Relaxed structures from a DFT study of SiH4 adsorbed on bare Si0.5Ge0.5(100), with buckled dimers (p(2×2))

They can include metastable forms and reference structures, such as a clean host or a free molecule. Learned potentials proposed many of the starting structures, and made any amorphous part.

A slab (Ge28H20Si29), relaxed in r2SCAN+rVV10 with the first 32 atoms held:
77
Lattice="11.0667 0 0 0 11.0667 0 0 0 27" pbc="T T F"
H 3.598 0.842 5.015
H 9.121 0.841 5.006
H 4.704 1.916 5.021
H 10.257 1.954 5.036
H 0.807 3.582 5.037
H 6.372 3.599 5.017
H 1.93 4.685 5.029
H 7.483 4.721 5.046
H 9.133 6.326 5.044
H 3.584 6.371 5
H 4.724 7.489 5.036
H 10.237 7.505 5.044
H 0.831 9.102 5.049
H 6.342 9.119 5.042
H 1.928 10.234 5.017
H 7.467 10.225 5.018
Ge 2.767 0 5.959
Ge 8.3 0 5.959
Si 0 2.767 5.959
Ge 5.533 2.767 5.959
Ge 2.767 5.533 5.959
Si 8.3 5.533 5.959
Si 0 8.3 5.959
Si 5.533 8.3 5.959
Si 1.383 1.383 7.343
Ge 6.917 1.383 7.343
Si 4.15 4.15 7.343
Ge 9.683 4.15 7.343
Si 1.383 6.917 7.343
Si 6.917 6.917 7.343
Ge 4.15 9.683 7.343
Ge 9.683 9.683 7.343
Si 2.711 2.827 8.674
Si 0.041 5.519 8.699
Ge 5.544 5.518 8.724
Ge 2.772 8.255 8.738
Si 8.244 8.323 8.688
Si 5.542 11.062 8.717
Ge 0.006 0.032 8.764
Ge 8.348 2.72 8.789
Ge 4.092 1.396 9.981
Ge 9.638 6.898 9.97
Si 1.409 9.669 10.043
Si 1.351 4.146 10.139
Si 6.946 4.136 10.061
Si 9.733 1.385 10.241
Ge 4.186 6.906 10.228
Ge 6.895 9.692 10.177
Si 2.756 11.047 11.348
Ge 5.525 2.773 11.406
Si 8.266 5.54 11.363
Ge 11.034 8.31 11.366
Si 0.042 2.767 11.584
Ge 2.718 5.508 11.618
Si 5.539 8.322 11.639
Ge 8.35 11.06 11.659
Si 1.512 1.333 12.824
Si 4.049 9.743 12.85
Ge 9.611 4.208 12.879
Si 7.035 6.923 12.862
Si 9.692 9.514 12.942
Ge 6.977 1.533 13.033
Ge 4.069 4.014 13.033
Ge 1.447 7.106 13.003
Si 4.847 0.712 13.637
Si 6.178 4.893 13.643
Si 10.391 6.319 13.65
Si 0.63 10.433 13.764
Ge 3.118 2.209 14.505
Ge 7.867 3.357 14.523
Ge 8.69 7.86 14.472
Ge 2.425 8.86 14.527
H 10.719 2.211 15.268
H 8.977 0.44 15.399
H 0.263 10.936 15.465
Si 10.275 0.946 15.879
H 10.373 0.955 17.356

A slab (Ge28H20Si29), relaxed in r2SCAN+rVV10 with the first 32 atoms held:
77
Lattice="11.0667 0 0 0 11.0667 0 0 0 27" pbc="T T F"
H 3.598 0.842 5.015
H 9.121 0.841 5.006
H 4.704 1.916 5.021
H 10.257 1.954 5.036
H 0.807 3.582 5.037
H 6.372 3.599 5.017
H 1.93 4.685 5.029
H 7.483 4.721 5.046
H 9.133 6.326 5.044
H 3.584 6.371 5
H 4.724 7.489 5.036
H 10.237 7.505 5.044
H 0.831 9.102 5.049
H 6.342 9.119 5.042
H 1.928 10.234 5.017
H 7.467 10.225 5.018
Ge 2.767 0 5.959
Ge 8.3 0 5.959
Si 0 2.767 5.959
Ge 5.533 2.767 5.959
Ge 2.767 5.533 5.959
Si 8.3 5.533 5.959
Si 0 8.3 5.959
Si 5.533 8.3 5.959
Si 1.383 1.383 7.343
Ge 6.917 1.383 7.343
Si 4.15 4.15 7.343
Ge 9.683 4.15 7.343
Si 1.383 6.917 7.343
Si 6.917 6.917 7.343
Ge 4.15 9.683 7.343
Ge 9.683 9.683 7.343
Si 2.71 2.826 8.669
Si 0.043 5.524 8.703
Ge 5.545 5.524 8.719
Ge 2.771 8.255 8.743
Si 8.243 8.322 8.688
Si 5.541 11.061 8.718
Ge 0.005 0.03 8.763
Ge 8.348 2.717 8.79
Ge 4.107 1.419 9.977
Ge 9.653 6.923 9.978
Si 1.425 9.692 10.048
Si 1.349 4.136 10.136
Si 6.963 4.161 10.051
Si 9.725 1.368 10.241
Ge 4.183 6.897 10.23
Ge 6.887 9.678 10.178
Si 2.781 11.063 11.349
Ge 5.562 2.788 11.382
Si 8.294 5.549 11.363
Ge 0.005 8.322 11.391
Si 0.042 2.746 11.573
Ge 2.74 5.47 11.617
Si 5.538 8.301 11.65
Ge 8.338 11.039 11.661
Si 1.49 1.317 12.838
Si 4.024 9.722 12.838
Ge 9.594 4.148 12.876
Si 7.022 6.872 12.866
Ge 6.924 1.516 12.976
Ge 4.069 3.957 13.032
Ge 1.442 7.043 13.001
Si 9.646 9.496 12.993
Si 6.186 4.819 13.634
Si 0.653 10.343 13.601
Si 10.398 6.234 13.657
Si 4.864 0.616 13.803
Ge 7.865 3.268 14.524
Ge 8.698 7.771 14.474
Ge 2.386 8.846 14.472
Ge 3.086 2.198 14.552
H 5.863 8.843 15.281
H 5.206 0.105 15.507
H 7.566 10.636 15.532
Si 6.256 10.099 15.941
H 6.093 10.049 17.412

A slab (Ge28H20Si29), relaxed in r2SCAN+rVV10 with the first 32 atoms held:
77
Lattice="11.0667 0 0 0 11.0667 0 0 0 27" pbc="T T F"
H 3.598 0.842 5.015
H 9.121 0.841 5.006
H 4.704 1.916 5.021
H 10.257 1.954 5.036
H 0.807 3.582 5.037
H 6.372 3.599 5.017
H 1.93 4.685 5.029
H 7.483 4.721 5.046
H 9.133 6.326 5.044
H 3.584 6.371 5
H 4.724 7.489 5.036
H 10.237 7.505 5.044
H 0.831 9.102 5.049
H 6.342 9.119 5.042
H 1.928 10.234 5.017
H 7.467 10.225 5.018
Ge 2.767 0 5.959
Ge 8.3 0 5.959
Si 0 2.767 5.959
Ge 5.533 2.767 5.959
Ge 2.767 5.533 5.959
Si 8.3 5.533 5.959
Si 0 8.3 5.959
Si 5.533 8.3 5.959
Si 1.383 1.383 7.343
Ge 6.917 1.383 7.343
Si 4.15 4.15 7.343
Ge 9.683 4.15 7.343
Si 1.383 6.917 7.343
Si 6.917 6.917 7.343
Ge 4.15 9.683 7.343
Ge 9.683 9.683 7.343
Si 2.712 2.827 8.674
Si 0.044 5.525 8.701
Ge 5.543 5.518 8.723
Ge 2.77 8.257 8.742
Si 8.242 8.324 8.688
Si 5.539 11.055 8.714
Ge 0.007 0.031 8.765
Ge 8.351 2.718 8.785
Ge 4.086 1.384 9.976
Ge 9.636 6.903 9.973
Si 6.943 4.127 10.051
Si 1.358 4.153 10.139
Si 1.407 9.671 10.053
Si 9.736 1.386 10.239
Ge 4.187 6.908 10.229
Ge 6.891 9.689 10.177
Si 8.266 5.533 11.347
Ge 5.515 2.758 11.38
Ge 11.038 8.315 11.392
Si 2.75 11.048 11.366
Ge 8.336 0.004 11.649
Si 0.041 2.782 11.576
Ge 2.737 5.503 11.629
Si 5.543 8.312 11.648
Si 1.503 1.374 12.846
Si 7.053 6.894 12.84
Ge 9.605 4.208 12.87
Si 4.058 9.748 12.857
Ge 6.985 1.554 13.023
Ge 4.129 3.993 12.983
Ge 1.446 7.088 13.02
Si 9.647 9.539 12.978
Si 4.862 0.724 13.631
Si 0.64 10.415 13.603
Si 10.383 6.312 13.654
Si 6.181 4.928 13.805
Ge 3.151 2.238 14.509
Ge 8.667 7.842 14.468
Ge 2.365 8.919 14.477
Ge 7.934 3.306 14.575
H 5.163 7.763 15.222
H 5.83 5.445 15.503
H 3.471 5.973 15.548
Si 4.784 6.525 15.923
H 4.967 6.617 17.389

A slab (Ge28H20Si29), relaxed in r2SCAN+rVV10 with the first 32 atoms held:
77
Lattice="11.0667 0 0 0 11.0667 0 0 0 27" pbc="T T F"
H 3.598 0.842 5.015
H 9.121 0.841 5.006
H 4.704 1.916 5.021
H 10.257 1.954 5.036
H 0.807 3.582 5.037
H 6.372 3.599 5.017
H 1.93 4.685 5.029
H 7.483 4.721 5.046
H 9.133 6.326 5.044
H 3.584 6.371 5
H 4.724 7.489 5.036
H 10.237 7.505 5.044
H 0.831 9.102 5.049
H 6.342 9.119 5.042
H 1.928 10.234 5.017
H 7.467 10.225 5.018
Ge 2.767 0 5.959
Ge 8.3 0 5.959
Si 0 2.767 5.959
Ge 5.533 2.767 5.959
Ge 2.767 5.533 5.959
Si 8.3 5.533 5.959
Si 0 8.3 5.959
Si 5.533 8.3 5.959
Si 1.383 1.383 7.343
Ge 6.917 1.383 7.343
Si 4.15 4.15 7.343
Ge 9.683 4.15 7.343
Si 1.383 6.917 7.343
Si 6.917 6.917 7.343
Ge 4.15 9.683 7.343
Ge 9.683 9.683 7.343
Si 2.711 2.825 8.673
Si 0.043 5.524 8.702
Ge 5.542 5.517 8.722
Ge 2.77 8.256 8.743
Si 8.241 8.324 8.683
Si 5.54 11.061 8.719
Ge 0.008 0.037 8.76
Ge 8.349 2.717 8.79
Ge 4.105 1.413 9.987
Ge 9.652 6.929 9.968
Si 1.425 9.699 10.043
Si 1.35 4.137 10.138
Si 6.961 4.151 10.056
Si 9.731 1.374 10.242
Ge 4.178 6.892 10.231
Ge 6.886 9.678 10.175
Si 8.29 5.553 11.345
Ge 5.555 2.778 11.407
Ge 0.008 8.334 11.367
Si 2.78 11.06 11.366
Si 0.04 2.758 11.583
Ge 2.723 5.479 11.628
Si 5.541 8.29 11.641
Ge 8.353 11.031 11.649
Si 1.484 1.32 12.85
Ge 9.577 4.184 12.849
Si 7.028 6.873 12.858
Si 4.039 9.693 12.857
Ge 6.977 1.492 13.021
Ge 4.07 3.976 13.047
Ge 1.389 7.071 12.957
Si 9.645 9.482 12.981
Si 4.86 0.648 13.642
Si 6.196 4.826 13.638
Si 0.645 10.338 13.599
Si 10.399 6.216 13.811
Ge 3.144 2.152 14.515
Ge 7.896 3.291 14.52
Ge 8.639 7.824 14.516
Ge 2.362 8.826 14.475
H 0.3 3.362 15.367
H 2.05 5.114 15.497
H 10.771 5.708 15.532
Si 0.741 4.631 15.972
H 0.637 4.627 17.449
